Relaxed structures from a DFT study of these cases:
- a single Au adatom on bare monoclinic HfO2(-111)
- a 2-atom Au cluster on bare monoclinic HfO2(-111)
- a 3-atom Au cluster on bare monoclinic HfO2(-111)
- a 4-atom Au cluster on bare monoclinic HfO2(-111)
- a 5-atom Au cluster on bare monoclinic HfO2(-111)
- a 6-atom Au cluster on bare monoclinic HfO2(-111)

They can include metastable forms and reference structures, such as a clean host or a free molecule. Learned potentials proposed many of the starting structures, and made any amorphous part.

A slab (Au4Hf36O72), relaxed in PBEsol with the first 36 atoms held:
112
Lattice="11.8704 0 0 -4.9449 11.0328 0 0 0 27.3" pbc="T T F"
O 7.924 3.174 2
O 2.319 6.852 2
O -3.286 10.529 2
O 10.59 0.416 2.448
O 4.985 4.093 2.448
O -0.62 7.771 2.448
O 4.385 0.5 2.553
O -1.22 4.177 2.553
O 5.045 7.855 2.553
O 8.164 0.628 2.949
Hf 9.442 2.306 2.904
O 2.559 4.306 2.949
Hf 3.837 5.984 2.904
O -3.046 7.983 2.949
Hf -1.768 9.662 2.904
O 1.771 1.988 3.136
O 8.036 5.665 3.136
O 2.431 9.343 3.136
Hf 3.79 2.556 3.16
Hf -1.815 6.234 3.16
Hf 4.451 9.911 3.16
Hf 6.25 0.095 3.445
Hf 0.579 0.316 3.425
Hf 0.645 3.772 3.445
Hf 6.844 3.994 3.425
Hf 6.91 7.45 3.445
Hf 1.239 7.671 3.425
O 5.826 2.098 3.943
O 0.221 5.776 3.943
O 6.486 9.454 3.943
O -0.571 2.208 4.154
O 5.695 5.886 4.154
O 0.09 9.564 4.154
O 8.513 3.06 4.492
O 2.908 6.738 4.492
O -2.697 10.416 4.492
O 3.743 2.903 5.12
O -1.864 6.583 5.125
O 4.392 10.261 5.14
O 6.646 0.173 5.503
O 1.027 3.861 5.488
O 7.294 7.543 5.496
O 0.224 0.266 5.729
O 6.492 3.938 5.735
O 0.897 7.628 5.726
Hf 5.501 2.013 6.035
Hf -0.128 5.695 6.023
Hf 6.127 9.387 6.038
O 4.213 0.422 6.166
O -1.405 4.113 6.18
O 4.863 7.781 6.165
Hf -0.283 2.255 6.272
Hf 5.983 5.922 6.27
Hf 0.373 9.608 6.269
Hf 8.523 3.519 6.507
Hf 2.932 7.209 6.482
Hf -2.679 10.899 6.49
O 9.658 1.682 6.591
O 4.051 5.348 6.604
O -1.564 9.036 6.577
Hf 2.765 3.749 6.725
Hf -2.836 7.454 6.729
Hf 8.387 0.107 6.783
O 1.752 1.839 7.032
O 8.039 5.52 7.025
O 2.413 9.193 7.075
O 7.236 1.911 7.287
O 1.616 5.598 7.263
O -3.989 9.284 7.274
O 4.44 2.804 7.604
O -1.081 6.576 7.626
O 5.167 10.225 7.669
O -0.201 2.835 8.256
O 6.072 6.524 8.255
O 0.402 10.108 8.289
O 8.831 3.614 8.643
O 3.232 7.245 8.588
O -2.362 10.931 8.603
O 2.446 3.698 8.825
O -3.166 7.371 8.816
O 8.012 0.024 8.868
O 6.394 3.843 9.171
Hf 7.733 5.439 9.245
Hf 1.405 1.803 9.327
Hf 2.017 5.688 9.308
Hf 2.116 9.121 9.254
Hf -3.598 9.363 9.324
Hf 7.626 2.047 9.437
O 0.238 0.114 9.581
Hf 4.47 3.245 9.557
Hf -1.113 6.943 9.586
O 0.904 7.512 9.591
Hf 5.147 10.592 9.68
O 5.684 1.509 9.841
Hf 5.079 7.147 9.832
Hf -0.577 10.882 9.834
O 9.663 1.603 9.942
Hf -1.167 3.51 9.862
O 0.136 5.206 9.88
O 6.409 8.816 9.95
O 3.896 5.304 10.188
O 3.948 8.945 10.227
O -1.719 8.992 10.208
O 3.263 1.677 10.29
O -2.282 5.42 10.253
O 0.347 2.613 10.762
O 6.575 6.188 10.795
O 0.959 9.942 10.815
Au 7.171 4.4 11.827
Au 2.52 10.708 11.906
Au 8.242 2.209 12.348
Au 9.842 0.097 12.732

A slab (Au4Hf36O72), relaxed in rev-vdW-DF2 with the first 36 atoms held:
112
Lattice="11.8704 0 0 -4.9449 11.0328 0 0 0 27.3" pbc="T T F"
O 7.924 3.174 2
O 2.319 6.852 2
O -3.286 10.529 2
O 10.59 0.416 2.448
O 4.985 4.093 2.448
O -0.62 7.771 2.448
O 4.385 0.5 2.553
O -1.22 4.177 2.553
O 5.045 7.855 2.553
O 8.164 0.628 2.949
Hf 9.442 2.306 2.904
O 2.559 4.306 2.949
Hf 3.837 5.984 2.904
O -3.046 7.983 2.949
Hf -1.768 9.662 2.904
O 1.771 1.988 3.136
O 8.036 5.665 3.136
O 2.431 9.343 3.136
Hf 3.79 2.556 3.16
Hf -1.815 6.234 3.16
Hf 4.451 9.911 3.16
Hf 6.25 0.095 3.445
Hf 0.579 0.316 3.425
Hf 0.645 3.772 3.445
Hf 6.844 3.994 3.425
Hf 6.91 7.45 3.445
Hf 1.239 7.671 3.425
O 5.826 2.098 3.943
O 0.221 5.776 3.943
O 6.486 9.454 3.943
O -0.571 2.208 4.154
O 5.695 5.886 4.154
O 0.09 9.564 4.154
O 8.513 3.06 4.492
O 2.908 6.738 4.492
O -2.697 10.416 4.492
O 3.741 2.908 5.134
O -1.867 6.588 5.14
O 4.39 10.267 5.155
O 6.652 0.177 5.518
O 1.033 3.863 5.502
O 7.3 7.545 5.509
O 0.893 7.626 5.747
O 0.22 0.265 5.751
O 6.49 3.937 5.758
Hf -0.126 5.699 6.045
Hf 5.5 2.017 6.057
Hf 6.128 9.391 6.06
O 4.21 0.421 6.179
O -1.407 4.112 6.197
O 4.86 7.782 6.179
Hf -0.282 2.257 6.298
Hf 5.984 5.925 6.294
Hf 0.373 9.61 6.292
Hf 8.522 3.517 6.529
Hf 2.929 7.204 6.502
Hf -2.681 10.895 6.512
O 9.658 1.678 6.62
O 4.052 5.342 6.63
O -1.563 9.031 6.602
Hf 8.384 0.098 6.813
Hf 2.764 3.74 6.755
Hf -2.837 7.446 6.757
O 1.752 1.837 7.06
O 8.038 5.519 7.056
O 2.414 9.191 7.101
O 7.23 1.907 7.327
O 1.609 5.591 7.302
O -3.995 9.28 7.312
O 4.443 2.79 7.65
O -1.08 6.563 7.672
O 5.165 10.21 7.713
O -0.206 2.833 8.301
O 6.064 6.526 8.295
O 0.396 10.107 8.33
O 3.236 7.241 8.619
O -2.353 10.931 8.639
O 8.837 3.617 8.681
O 8.01 0.021 8.919
O 2.447 3.693 8.872
O -3.165 7.369 8.861
O 6.392 3.847 9.227
Hf 7.728 5.443 9.299
Hf 2.112 9.119 9.3
Hf 1.405 1.804 9.383
Hf 2.014 5.685 9.361
Hf -3.601 9.362 9.376
Hf 7.625 2.046 9.484
O 0.234 0.117 9.62
Hf 4.468 3.241 9.618
Hf -1.119 6.939 9.647
O 0.898 7.51 9.638
Hf 5.144 10.588 9.738
O 5.688 1.506 9.909
Hf -1.172 3.506 9.926
O 0.134 5.199 9.944
Hf 5.071 7.146 9.891
Hf -0.578 10.874 9.9
O 9.655 1.601 10.017
O 6.408 8.816 10.01
O 3.889 5.305 10.263
O -2.293 5.417 10.333
O 3.935 8.939 10.298
O -1.727 8.991 10.285
O 3.258 1.669 10.37
O 0.349 2.607 10.832
O 6.58 6.197 10.855
O 0.969 9.935 10.876
Au 7.157 4.4 11.938
Au 2.522 10.67 12.051
Au 8.269 2.203 12.445
Au 9.9 0.045 12.824

A slab (Au4Hf36O72), relaxed in PBEsol with the first 36 atoms held:
112
Lattice="11.8704 0 0 -4.9449 11.0328 0 0 0 27.3" pbc="T T F"
O 7.924 3.174 2
O 2.319 6.852 2
O -3.286 10.529 2
O 10.59 0.416 2.448
O 4.985 4.093 2.448
O -0.62 7.771 2.448
O 4.385 0.5 2.553
O -1.22 4.177 2.553
O 5.045 7.855 2.553
O 8.164 0.628 2.949
Hf 9.442 2.306 2.904
O 2.559 4.306 2.949
Hf 3.837 5.984 2.904
O -3.046 7.983 2.949
Hf -1.768 9.662 2.904
O 1.771 1.988 3.136
O 8.036 5.665 3.136
O 2.431 9.343 3.136
Hf 3.79 2.556 3.16
Hf -1.815 6.234 3.16
Hf 4.451 9.911 3.16
Hf 6.25 0.095 3.445
Hf 0.579 0.316 3.425
Hf 0.645 3.772 3.445
Hf 6.844 3.994 3.425
Hf 6.91 7.45 3.445
Hf 1.239 7.671 3.425
O 5.826 2.098 3.943
O 0.221 5.776 3.943
O 6.486 9.454 3.943
O -0.571 2.208 4.154
O 5.695 5.886 4.154
O 0.09 9.564 4.154
O 8.513 3.06 4.492
O 2.908 6.738 4.492
O -2.697 10.416 4.492
O 3.729 2.877 5.133
O -1.874 6.571 5.132
O 4.392 10.244 5.122
O 6.628 0.185 5.492
O 1.03 3.847 5.501
O 7.294 7.522 5.497
O 0.232 0.268 5.726
O 6.497 3.941 5.724
O 0.89 7.618 5.73
Hf 5.476 2.012 6.026
Hf -0.129 5.703 6.024
Hf 6.16 9.373 6.037
O 4.207 0.426 6.221
O -1.39 4.105 6.202
O 4.882 7.781 6.226
Hf -0.288 2.239 6.273
Hf 5.979 5.915 6.272
Hf 0.383 9.602 6.278
Hf 8.532 3.535 6.481
O 4.027 5.345 6.546
Hf 2.928 7.213 6.492
Hf -2.687 10.854 6.514
O 9.638 1.688 6.567
O -1.55 9.026 6.575
Hf 8.37 0.085 6.729
Hf 2.771 3.761 6.742
Hf -2.844 7.465 6.761
O 2.425 9.192 7.039
O 1.757 1.814 7.075
O 8.024 5.514 7.058
O 7.222 1.924 7.274
O 1.617 5.594 7.272
O -3.977 9.274 7.267
O 4.531 2.908 7.632
O -1.091 6.563 7.632
O 5.159 10.291 7.585
O -0.255 2.711 8.3
O 5.968 6.28 8.3
O 0.435 10.116 8.281
O 8.826 3.583 8.609
O 3.235 7.229 8.612
O -2.422 10.907 8.672
O 8.045 0.002 8.828
O 2.419 3.663 8.822
O -3.192 7.349 8.832
Hf 1.448 1.714 9.279
Hf 7.61 2.002 9.327
Hf 7.706 5.432 9.287
Hf 2.002 5.661 9.322
Hf 2.064 9.135 9.345
O 6.257 8.78 9.497
Hf -3.598 9.338 9.502
O 0.171 0.108 9.597
Hf 4.484 3.232 9.598
Hf -1.125 6.892 9.596
O 0.901 7.446 9.611
Hf 5.112 10.551 9.558
O 6.507 3.798 9.66
Hf -1.228 3.471 9.848
O 0.102 5.123 9.845
Hf 5.027 7.157 9.824
O 5.718 1.484 9.854
Hf -0.517 10.809 9.887
O -1.554 8.895 10.047
O 9.474 1.637 10.211
O 3.303 1.692 10.249
O 3.864 5.264 10.217
O -2.333 5.325 10.298
O 3.928 9.021 10.322
O 0.324 2.593 10.807
O 6.597 6.279 10.807
O 1.017 9.955 10.777
Au 7.657 7.866 11.772
Au 1.256 1.696 12.387
Au -3.229 10.056 12.486
Au 2.729 0.769 14.204

A slab (Au4Hf36O72), relaxed in rev-vdW-DF2 with the first 36 atoms held:
112
Lattice="11.8704 0 0 -4.9449 11.0328 0 0 0 27.3" pbc="T T F"
O 7.924 3.174 2
O 2.319 6.852 2
O -3.286 10.529 2
O 10.59 0.416 2.448
O 4.985 4.093 2.448
O -0.62 7.771 2.448
O 4.385 0.5 2.553
O -1.22 4.177 2.553
O 5.045 7.855 2.553
O 8.164 0.628 2.949
Hf 9.442 2.306 2.904
O 2.559 4.306 2.949
Hf 3.837 5.984 2.904
O -3.046 7.983 2.949
Hf -1.768 9.662 2.904
O 1.771 1.988 3.136
O 8.036 5.665 3.136
O 2.431 9.343 3.136
Hf 3.79 2.556 3.16
Hf -1.815 6.234 3.16
Hf 4.451 9.911 3.16
Hf 6.25 0.095 3.445
Hf 0.579 0.316 3.425
Hf 0.645 3.772 3.445
Hf 6.844 3.994 3.425
Hf 6.91 7.45 3.445
Hf 1.239 7.671 3.425
O 5.826 2.098 3.943
O 0.221 5.776 3.943
O 6.486 9.454 3.943
O -0.571 2.208 4.154
O 5.695 5.886 4.154
O 0.09 9.564 4.154
O 8.513 3.06 4.492
O 2.908 6.738 4.492
O -2.697 10.416 4.492
O 3.725 2.876 5.148
O -1.877 6.574 5.147
O 4.388 10.244 5.137
O 6.633 0.186 5.506
O 1.035 3.849 5.515
O 7.299 7.524 5.512
O 0.229 0.266 5.746
O 6.492 3.938 5.744
O 0.886 7.616 5.751
Hf 5.477 2.015 6.048
Hf -0.128 5.706 6.045
Hf 6.16 9.377 6.059
O 4.206 0.425 6.246
O -1.393 4.104 6.221
Hf -0.289 2.239 6.297
Hf 5.979 5.915 6.297
O 4.881 7.78 6.252
Hf 0.383 9.603 6.304
Hf 8.529 3.53 6.503
Hf 2.925 7.207 6.514
Hf -2.689 10.849 6.535
O 9.635 1.683 6.583
O 4.024 5.339 6.562
O -1.552 9.02 6.599
Hf 8.369 0.076 6.758
Hf 2.768 3.752 6.771
Hf -2.847 7.453 6.792
O 1.756 1.811 7.105
O 8.024 5.512 7.086
O 2.426 9.188 7.067
O 7.214 1.917 7.315
O 1.609 5.588 7.312
O -3.984 9.269 7.307
O 5.166 10.288 7.628
O 4.535 2.9 7.678
O -1.09 6.551 7.677
O -0.269 2.698 8.342
O 5.956 6.256 8.344
O 0.424 10.1 8.328
O 8.828 3.577 8.645
O 3.239 7.225 8.647
O -2.42 10.899 8.709
O 2.418 3.656 8.867
O -3.195 7.341 8.881
O 3.1 11.025 8.874
Hf 1.442 1.712 9.327
Hf 7.7 5.426 9.345
Hf 7.605 1.994 9.383
Hf 1.998 5.654 9.378
Hf 2.065 9.131 9.403
O 6.253 8.766 9.54
Hf -3.604 9.331 9.554
Hf 5.111 10.542 9.618
O 0.17 0.103 9.668
Hf 4.478 3.222 9.66
O 6.505 3.79 9.736
Hf -1.129 6.883 9.655
O 0.898 7.442 9.668
O 5.713 1.47 9.907
Hf -1.236 3.462 9.913
O 0.1 5.112 9.909
Hf 5.021 7.143 9.887
Hf -0.524 10.798 9.951
O -1.562 8.887 10.124
O 9.465 1.629 10.288
O 3.29 1.682 10.322
O 3.854 5.259 10.295
O -2.344 5.316 10.378
O 3.925 9.009 10.403
O 1.024 9.951 10.847
O 0.33 2.59 10.862
O 6.607 6.287 10.87
Au 7.66 7.907 11.886
Au 1.287 1.813 12.527
Au -3.228 10.13 12.586
Au 2.845 0.859 14.296

A slab (Au5Hf36O72, net moment 1 μB), relaxed in r2SCAN+rVV10 with the first 36 atoms held:
113
Lattice="11.8704 0 0 -4.9449 11.0328 0 0 0 27.3" pbc="T T F"
O 7.924 3.174 2
O 2.319 6.852 2
O -3.286 10.529 2
O 10.59 0.416 2.448
O 4.985 4.093 2.448
O -0.62 7.771 2.448
O 4.385 0.5 2.553
O -1.22 4.177 2.553
O 5.045 7.855 2.553
O 8.164 0.628 2.949
Hf 9.442 2.306 2.904
O 2.559 4.306 2.949
Hf 3.837 5.984 2.904
O -3.046 7.983 2.949
Hf -1.768 9.662 2.904
O 1.771 1.988 3.136
O 8.036 5.665 3.136
O 2.431 9.343 3.136
Hf 3.79 2.556 3.16
Hf -1.815 6.234 3.16
Hf 4.451 9.911 3.16
Hf 6.25 0.095 3.445
Hf 0.579 0.316 3.425
Hf 0.645 3.772 3.445
Hf 6.844 3.994 3.425
Hf 6.91 7.45 3.445
Hf 1.239 7.671 3.425
O 5.826 2.098 3.943
O 0.221 5.776 3.943
O 6.486 9.454 3.943
O -0.571 2.208 4.154
O 5.695 5.886 4.154
O 0.09 9.564 4.154
O 8.513 3.06 4.492
O 2.908 6.738 4.492
O -2.697 10.416 4.492
O 3.734 2.872 5.13
O -1.872 6.573 5.131
O 4.391 10.244 5.13
O 6.635 0.183 5.499
O 1.029 3.849 5.498
O 7.293 7.523 5.503
O 0.231 0.265 5.734
O 6.499 3.938 5.729
O 0.887 7.624 5.734
Hf 5.49 2.017 6.031
Hf -0.124 5.708 6.029
Hf 6.146 9.388 6.058
O 4.217 0.429 6.226
O -1.388 4.108 6.195
O 4.885 7.781 6.238
Hf -0.294 2.237 6.271
Hf 5.975 5.913 6.271
Hf 0.382 9.607 6.295
Hf 8.541 3.53 6.483
O 4.019 5.35 6.528
Hf 2.928 7.219 6.49
Hf -2.67 10.861 6.507
O 9.637 1.687 6.569
O -1.555 9.022 6.575
Hf 2.771 3.767 6.724
Hf -2.84 7.446 6.748
Hf 8.383 0.071 6.756
O 1.762 1.82 7.055
O 8.029 5.511 7.055
O 2.419 9.196 7.053
O 7.224 1.919 7.291
O 1.608 5.604 7.267
O -3.966 9.272 7.273
O 4.54 2.924 7.626
O -1.096 6.556 7.643
O 5.155 10.281 7.619
O -0.257 2.73 8.292
O 5.958 6.238 8.299
O 0.409 10.092 8.311
O 8.828 3.584 8.614
O 3.221 7.217 8.601
O -2.396 10.904 8.662
O 2.418 3.686 8.796
O -3.199 7.339 8.833
O 8.05 -0.001 8.869
Hf 1.439 1.735 9.243
Hf 7.607 2 9.345
Hf 7.705 5.421 9.283
Hf 1.986 5.661 9.324
Hf 2.049 9.14 9.359
Hf -3.618 9.337 9.41
O 0.187 0.105 9.489
O 6.262 8.754 9.48
Hf 4.485 3.256 9.587
Hf -1.134 6.891 9.611
O 0.886 7.45 9.622
O 6.516 3.794 9.686
Hf 5.114 10.549 9.66
Hf 5.005 7.148 9.811
O 5.707 1.486 9.865
Hf -1.219 3.461 9.867
O 0.094 5.121 9.863
Hf -0.53 10.832 9.944
O -1.619 8.895 10.106
O 3.288 1.739 10.2
O 9.474 1.657 10.233
O 3.848 5.271 10.23
O -2.343 5.333 10.319
O 3.912 8.976 10.326
O 0.349 2.576 10.804
O 6.578 6.273 10.799
O 1.021 9.96 10.803
Au 7.481 7.86 11.876
Au 1.244 1.262 12.247
Au 6.249 10.287 12.372
Au -2.891 9.773 12.584
Au 3.764 0.653 12.939

A slab (Au5Hf36O72, net moment 1 μB), relaxed in r2SCAN+rVV10 with the first 36 atoms held:
113
Lattice="11.8704 0 0 -4.9449 11.0328 0 0 0 27.3" pbc="T T F"
O 7.924 3.174 2
O 2.319 6.852 2
O -3.286 10.529 2
O 10.59 0.416 2.448
O 4.985 4.093 2.448
O -0.62 7.771 2.448
O 4.385 0.5 2.553
O -1.22 4.177 2.553
O 5.045 7.855 2.553
O 8.164 0.628 2.949
Hf 9.442 2.306 2.904
O 2.559 4.306 2.949
Hf 3.837 5.984 2.904
O -3.046 7.983 2.949
Hf -1.768 9.662 2.904
O 1.771 1.988 3.136
O 8.036 5.665 3.136
O 2.431 9.343 3.136
Hf 3.79 2.556 3.16
Hf -1.815 6.234 3.16
Hf 4.451 9.911 3.16
Hf 6.25 0.095 3.445
Hf 0.579 0.316 3.425
Hf 0.645 3.772 3.445
Hf 6.844 3.994 3.425
Hf 6.91 7.45 3.445
Hf 1.239 7.671 3.425
O 5.826 2.098 3.943
O 0.221 5.776 3.943
O 6.486 9.454 3.943
O -0.571 2.208 4.154
O 5.695 5.886 4.154
O 0.09 9.564 4.154
O 8.513 3.06 4.492
O 2.908 6.738 4.492
O -2.697 10.416 4.492
O 3.738 2.89 5.127
O -1.869 6.582 5.134
O 4.394 10.248 5.127
O 6.638 0.183 5.493
O 1.03 3.86 5.496
O 7.301 7.527 5.507
O 0.228 0.265 5.739
O 6.499 3.941 5.733
O 0.886 7.621 5.738
Hf 5.489 2.02 6.031
Hf -0.129 5.71 6.042
Hf 6.148 9.383 6.05
O 4.213 0.436 6.193
O -1.395 4.107 6.178
O 4.883 7.779 6.216
Hf -0.29 2.243 6.271
Hf 5.978 5.918 6.271
Hf 0.382 9.605 6.281
Hf 8.541 3.529 6.482
O 4.028 5.35 6.541
Hf 2.929 7.218 6.493
Hf -2.67 10.883 6.495
O 9.646 1.677 6.585
O -1.551 9.032 6.584
Hf 8.378 0.068 6.75
Hf 2.772 3.771 6.725
Hf -2.822 7.445 6.765
O 1.763 1.841 7.033
O 2.421 9.193 7.045
O 8.028 5.51 7.059
O 7.223 1.916 7.284
O 1.612 5.6 7.277
O -3.959 9.277 7.273
O 4.533 2.908 7.636
O 5.136 10.235 7.619
O -1.099 6.538 7.667
O -0.231 2.789 8.278
O 5.959 6.274 8.3
O 0.442 10.152 8.272
O 8.831 3.568 8.598
O 3.232 7.228 8.603
O -2.394 10.975 8.633
O 2.432 3.687 8.81
O -3.207 7.345 8.847
O 8.052 0.008 8.863
Hf 1.457 1.763 9.245
Hf 7.617 2.006 9.334
Hf 7.712 5.424 9.267
Hf 1.992 5.673 9.331
Hf 2.051 9.147 9.348
O 0.157 0.141 9.358
Hf -3.611 9.377 9.362
O 6.298 8.771 9.55
Hf 4.488 3.256 9.602
O 0.887 7.464 9.594
Hf 5.118 10.566 9.636
O 6.516 3.809 9.677
Hf -1.138 6.907 9.675
O 5.716 1.5 9.845
Hf 5.018 7.163 9.827
Hf -1.205 3.47 9.859
O 0.116 5.134 9.917
O -1.603 8.957 9.935
Hf -0.527 10.851 9.881
O 9.491 1.645 10.225
O 3.864 5.289 10.233
O 3.298 1.744 10.277
O -2.344 5.286 10.282
O 3.912 8.988 10.317
O 0.348 2.568 10.808
O 6.612 6.312 10.805
O 0.987 9.959 10.779
Au 7.933 7.536 11.921
Au 1.051 0.942 12.042
Au 6.384 9.848 12.286
Au -2.626 9.817 12.503
Au -1.396 7.473 12.642

A slab (Au5Hf36O72, net moment 1 μB), relaxed in r2SCAN+rVV10 with the first 36 atoms held:
113
Lattice="11.8704 0 0 -4.9449 11.0328 0 0 0 27.3" pbc="T T F"
O 7.924 3.174 2
O 2.319 6.852 2
O -3.286 10.529 2
O 10.59 0.416 2.448
O 4.985 4.093 2.448
O -0.62 7.771 2.448
O 4.385 0.5 2.553
O -1.22 4.177 2.553
O 5.045 7.855 2.553
O 8.164 0.628 2.949
Hf 9.442 2.306 2.904
O 2.559 4.306 2.949
Hf 3.837 5.984 2.904
O -3.046 7.983 2.949
Hf -1.768 9.662 2.904
O 1.771 1.988 3.136
O 8.036 5.665 3.136
O 2.431 9.343 3.136
Hf 3.79 2.556 3.16
Hf -1.815 6.234 3.16
Hf 4.451 9.911 3.16
Hf 6.25 0.095 3.445
Hf 0.579 0.316 3.425
Hf 0.645 3.772 3.445
Hf 6.844 3.994 3.425
Hf 6.91 7.45 3.445
Hf 1.239 7.671 3.425
O 5.826 2.098 3.943
O 0.221 5.776 3.943
O 6.486 9.454 3.943
O -0.571 2.208 4.154
O 5.695 5.886 4.154
O 0.09 9.564 4.154
O 8.513 3.06 4.492
O 2.908 6.738 4.492
O -2.697 10.416 4.492
O 3.733 2.901 5.136
O -1.869 6.57 5.124
O 4.398 10.25 5.132
O 6.639 0.182 5.498
O 1.037 3.848 5.503
O 7.295 7.535 5.494
O 0.231 0.268 5.731
O 6.492 3.944 5.736
O 0.883 7.619 5.737
Hf 5.477 2.031 6.035
Hf -0.103 5.699 6.041
Hf 6.141 9.378 6.032
O 4.213 0.429 6.185
O -1.384 4.101 6.208
O 4.868 7.788 6.203
Hf -0.288 2.241 6.277
Hf 5.973 5.931 6.284
Hf 0.381 9.601 6.279
Hf 8.54 3.525 6.481
Hf 2.919 7.203 6.512
Hf -2.669 10.892 6.488
O 9.636 1.672 6.561
O 4.048 5.354 6.579
O -1.564 9.034 6.583
Hf 8.369 0.075 6.743
Hf -2.835 7.444 6.723
Hf 2.77 3.777 6.768
O 8.032 5.51 7.043
O 2.426 9.192 7.043
O 1.76 1.837 7.063
O 7.221 1.923 7.281
O 1.625 5.602 7.285
O -3.991 9.281 7.274
O -1.124 6.553 7.609
O 5.191 10.26 7.641
O 4.506 2.867 7.653
O -0.283 2.652 8.306
O 6.052 6.462 8.286
O 0.42 10.12 8.28
O 8.847 3.576 8.605
O 3.229 7.26 8.643
O -2.396 10.929 8.607
O 8.04 0.008 8.831
O 2.404 3.668 8.847
O -3.17 7.361 8.82
Hf 1.452 1.75 9.29
Hf 7.609 1.998 9.335
Hf 7.714 5.437 9.256
Hf 2.07 9.128 9.348
Hf -3.602 9.36 9.328
Hf 2.029 5.683 9.444
O 0.825 7.484 9.462
Hf 4.481 3.209 9.633
O 6.511 3.797 9.569
Hf -1.143 6.904 9.573
Hf 5.14 10.598 9.609
O 0.237 0.127 9.688
O 0.044 5.138 9.709
Hf -1.227 3.492 9.846
O 6.365 8.83 9.828
O 5.729 1.466 9.888
O 4.095 5.225 9.932
Hf 5.021 7.18 9.862
Hf -0.519 10.816 9.884
O 9.484 1.623 10.226
O -1.735 8.966 10.208
O 3.265 1.633 10.308
O -2.352 5.351 10.312
O 3.955 9.08 10.296
O 0.345 2.639 10.815
O 6.666 6.321 10.779
O 0.982 9.918 10.782
Au 1.66 3.927 11.909
Au 2.579 6.505 12.071
Au 6.36 5.186 12.455
Au 3.859 4.367 13.142
Au 6.006 3.728 14.498

A slab (Au5Hf36O72, net moment 1 μB), relaxed in r2SCAN+rVV10 with the first 36 atoms held:
113
Lattice="11.8704 0 0 -4.9449 11.0328 0 0 0 27.3" pbc="T T F"
O 7.924 3.174 2
O 2.319 6.852 2
O -3.286 10.529 2
O 10.59 0.416 2.448
O 4.985 4.093 2.448
O -0.62 7.771 2.448
O 4.385 0.5 2.553
O -1.22 4.177 2.553
O 5.045 7.855 2.553
O 8.164 0.628 2.949
Hf 9.442 2.306 2.904
O 2.559 4.306 2.949
Hf 3.837 5.984 2.904
O -3.046 7.983 2.949
Hf -1.768 9.662 2.904
O 1.771 1.988 3.136
O 8.036 5.665 3.136
O 2.431 9.343 3.136
Hf 3.79 2.556 3.16
Hf -1.815 6.234 3.16
Hf 4.451 9.911 3.16
Hf 6.25 0.095 3.445
Hf 0.579 0.316 3.425
Hf 0.645 3.772 3.445
Hf 6.844 3.994 3.425
Hf 6.91 7.45 3.445
Hf 1.239 7.671 3.425
O 5.826 2.098 3.943
O 0.221 5.776 3.943
O 6.486 9.454 3.943
O -0.571 2.208 4.154
O 5.695 5.886 4.154
O 0.09 9.564 4.154
O 8.513 3.06 4.492
O 2.908 6.738 4.492
O -2.697 10.416 4.492
O 3.742 2.899 5.123
O -1.867 6.572 5.126
O 4.393 10.259 5.14
O 6.646 0.173 5.505
O 1.029 3.86 5.494
O 7.294 7.54 5.498
O 0.222 0.269 5.737
O 6.493 3.941 5.739
O 0.893 7.622 5.728
Hf 5.5 2.019 6.039
Hf -0.121 5.699 6.03
Hf 6.132 9.394 6.046
O 4.22 0.426 6.19
O -1.396 4.112 6.198
O 4.871 7.783 6.181
Hf -0.282 2.253 6.295
Hf 5.977 5.921 6.27
Hf 0.37 9.6 6.266
Hf 8.537 3.521 6.504
Hf 2.938 7.204 6.483
Hf -2.675 10.901 6.493
O 9.652 1.678 6.586
O 4.046 5.347 6.586
O -1.571 9.033 6.556
Hf 2.766 3.748 6.729
Hf -2.836 7.455 6.722
Hf 8.387 0.096 6.776
O 1.769 1.839 7.031
O 8.033 5.517 7.031
O 2.42 9.184 7.058
O 7.234 1.918 7.29
O 1.618 5.596 7.273
O -3.993 9.29 7.275
O 4.477 2.851 7.615
O -1.08 6.585 7.625
O 5.164 10.224 7.68
O -0.219 2.776 8.286
O 6.04 6.455 8.28
O 0.38 10.036 8.29
O 8.814 3.617 8.648
O 3.241 7.237 8.597
O -2.365 10.916 8.61
O 2.448 3.686 8.831
O -3.179 7.377 8.8
O 3.059 11.027 8.86
Hf 7.73 5.438 9.238
Hf 2.105 9.098 9.244
Hf 1.399 1.791 9.339
Hf 2.014 5.673 9.325
Hf -3.613 9.357 9.331
Hf 7.616 2.022 9.406
O 6.419 3.823 9.394
O 0.226 0.108 9.6
Hf 4.459 3.212 9.58
Hf -1.114 6.949 9.586
O 0.906 7.485 9.597
O 5.663 1.451 9.741
Hf 5.132 10.591 9.695
Hf -0.568 10.843 9.845
Hf -1.178 3.508 9.931
O 0.124 5.188 9.868
Hf 5.076 7.133 9.865
O 6.377 8.808 9.906
O 9.618 1.603 9.951
O 3.891 5.295 10.221
O -2.298 5.445 10.239
O -1.735 8.969 10.225
O 3.266 1.659 10.316
O 3.917 8.941 10.29
O 0.38 2.618 10.781
O 6.629 6.235 10.811
O 0.987 9.917 10.799
Au 2.672 10.589 11.935
Au 7.465 4.672 12.064
Au 7.421 2.108 12.347
Au 9.851 0.577 12.679
Au 9.752 3.374 12.706
